Relaxed structures from a DFT study of a free-standing (011) film of 4 cation layers cut from polar orthorhombic (Pca21) Hf0.5Zr0.5O2; polar axis c, Hf and Zr in alternate planes, with 3 H2O taken up on each face and 1 × (H⁺ taken off on the positive face and H⁺ added on the negative face) per 37 Å² cell

They can include metastable forms, forms that only their symmetry keeps from distorting, and reference structures, such as a clean host or a free molecule. Many lattices were held, and may come from another functional. Learned potentials proposed many of the starting structures, and made any amorphous part.

A film (12 H, 4 Hf, 22 O and 4 Zr atoms), relaxed in r2SCAN+rVV10:
42
Lattice="5.2481 0 0 0.0182 7.1418 0 0 0 24.2" pbc="T T F"
H 0.374 3.41 7.012
H 4.439 5.657 7.484
H 1.26 5.608 7.63
O 0.316 4.046 7.73
O 1.493 6.557 7.793
H 2.507 6.609 7.811
O 4.054 6.372 8.019
H 3.477 5.023 8.975
O 4.074 1.717 9.281
Hf 0.102 0.115 9.371
O 1.388 1.766 9.364
Zr 0.126 3.344 9.693
O 3.357 4.379 9.713
O 0.683 5.299 10.067
Hf 2.789 1.685 10.921
O 3.892 6.941 10.921
Zr 2.355 5.419 11.247
O 1.269 0.198 11.299
O 4.449 2.733 11.569
O 1.688 3.355 11.59
O 3.882 5.154 12.8
Zr 5.011 7.086 12.799
O 3.202 0.957 13.123
O 1.239 5.447 13.113
Hf 0.126 3.537 13.184
O 0.627 1.526 13.712
O 3.89 3.305 14.566
Hf 2.8 5.099 14.559
Zr 2.412 1.775 14.809
O 1.438 3.619 14.841
O 4.556 6.367 14.93
H 0.962 6.617 15.391
O 1.93 6.776 15.496
H 4.347 7.096 15.551
O 3.786 1.431 16.45
H 0.075 1.807 16.623
H 3.734 3.75 16.708
O 1.068 1.853 16.811
O 3.158 4.526 16.839
H 2.321 4.13 17.122
H 3.477 0.879 17.174
H 1.252 0.984 17.188

A film (12 H, 4 Hf, 22 O and 4 Zr atoms), relaxed in r2SCAN+rVV10:
42
Lattice="5.2481 0 0 0.0182 7.1418 0 0 0 24.6" pbc="T T F"
H 0.364 3.42 7.011
H 4.436 5.663 7.492
H 1.258 5.615 7.639
O 0.304 4.053 7.732
O 1.492 6.562 7.81
H 2.506 6.613 7.825
O 4.051 6.378 8.028
H 3.46 5.035 8.98
O 4.065 1.72 9.29
Hf 0.097 0.117 9.386
O 1.377 1.775 9.382
Zr 0.113 3.353 9.693
O 3.34 4.388 9.716
O 0.672 5.299 10.087
Hf 2.784 1.69 10.931
O 3.891 6.941 10.927
O 1.265 0.198 11.311
Zr 2.354 5.424 11.265
O 4.436 2.761 11.569
O 1.686 3.364 11.618
O 3.858 5.163 12.816
Zr 5.006 7.082 12.819
O 3.202 0.957 13.089
Hf 0.113 3.567 13.178
O 1.24 5.465 13.153
O 0.625 1.553 13.708
O 3.864 3.304 14.552
Hf 2.789 5.11 14.617
Zr 2.41 1.771 14.763
O 1.398 3.62 14.886
O 4.464 6.443 14.914
H 0.032 6.524 15.44
O 1.843 6.838 15.529
H 0.306 3.217 16.328
H 2.115 6.927 16.452
O 2.729 1.962 16.82
O 3.065 4.648 16.827
H 2.809 3.679 16.897
H 3.649 1.981 17.136
H 3.983 4.623 17.142
O 0.069 2.979 17.247
H 0.903 2.622 17.589

A film (12 H, 4 Hf, 22 O and 4 Zr atoms), relaxed in r2SCAN+rVV10:
42
Lattice="5.2481 0 0 0.0182 7.1418 0 0 0 24.2" pbc="T T F"
H 0.377 3.403 6.986
H 4.442 5.656 7.459
H 1.265 5.606 7.603
O 0.321 4.038 7.705
O 1.497 6.554 7.768
H 2.511 6.606 7.789
O 4.059 6.368 7.998
H 3.483 5.025 8.954
O 4.081 1.709 9.263
O 1.395 1.758 9.346
Hf 0.11 0.107 9.351
Zr 0.133 3.339 9.667
O 3.365 4.378 9.691
O 0.695 5.292 10.044
Hf 2.797 1.677 10.903
O 3.903 6.931 10.9
Zr 2.363 5.41 11.231
O 1.274 0.189 11.28
O 4.447 2.746 11.541
O 1.696 3.348 11.57
O 3.888 5.166 12.799
Zr 5.019 7.076 12.783
O 3.208 0.937 13.092
O 1.239 5.433 13.094
Hf 0.126 3.533 13.156
O 0.626 1.531 13.676
O 3.866 3.271 14.493
Hf 2.803 5.084 14.553
Zr 2.402 1.743 14.78
O 1.426 3.63 14.856
O 4.546 6.385 14.962
H 0.976 6.64 15.431
O 1.948 6.783 15.442
H 4.315 7.102 15.585
O 3.626 1.527 16.521
H 0.861 2.903 16.468
H 5.223 1.682 16.7
O 0.931 1.971 16.739
H 3.506 3.567 16.8
O 3.274 4.522 16.793
H 4.075 4.987 17.061
H 3.114 1.097 17.214
